Relaxed crystal structures

Al4CO4 (Cm), relaxed in r2SCAN:
{"group": "Cm", "cell": {"a": 8.525, "b": 5.879, "c": 4.92, "beta": 115.02}, "sites": [["Al", "4b", 0, 0.2793, 0], ["Al", "2a", 0.2981, 0, 0.374], ["Al", "2a", 0.8894, 0, 0.3884], ["C", "2a", 0.0513, 0, 0.2111], ["O", "2a", 0.6687, 0, 0.0964], ["O", "2a", 0.3719, 0, 0.0785], ["O", "4b", 0.4004, 0.2447, 0.5992]]}

Mg4O3(CN2) (R-3m), relaxed in r2SCAN:
{"group": "R-3m", "cell": {"a": 3.055, "c": 36.049}, "sites": [["C", "3a", 0, 0, 0], ["N", "6c", 0, 0, 0.0338], ["Mg", "6c", 0, 0, 0.3997], ["Mg", "6c", 0, 0, 0.1333], ["O", "6c", 0, 0, 0.2334], ["O", "3b", 0, 0, 0.5]]}

LiAl3CO3 (Cmc21), relaxed in r2SCAN:
{"group": "Cmc2_1", "cell": {"a": 6.262, "b": 10.846, "c": 5.044}, "sites": [["C", "4a", 0, 0.0884, 0], ["O", "4a", 0, 0.5987, 0.941], ["O", "8b", 0.2686, 0.3237, 0.0014], ["Al", "4a", 0, 0.0809, 0.3806], ["Al", "8b", 0.2515, 0.3331, 0.3661], ["Li", "4a", 0, 0.5793, 0.3588]]}
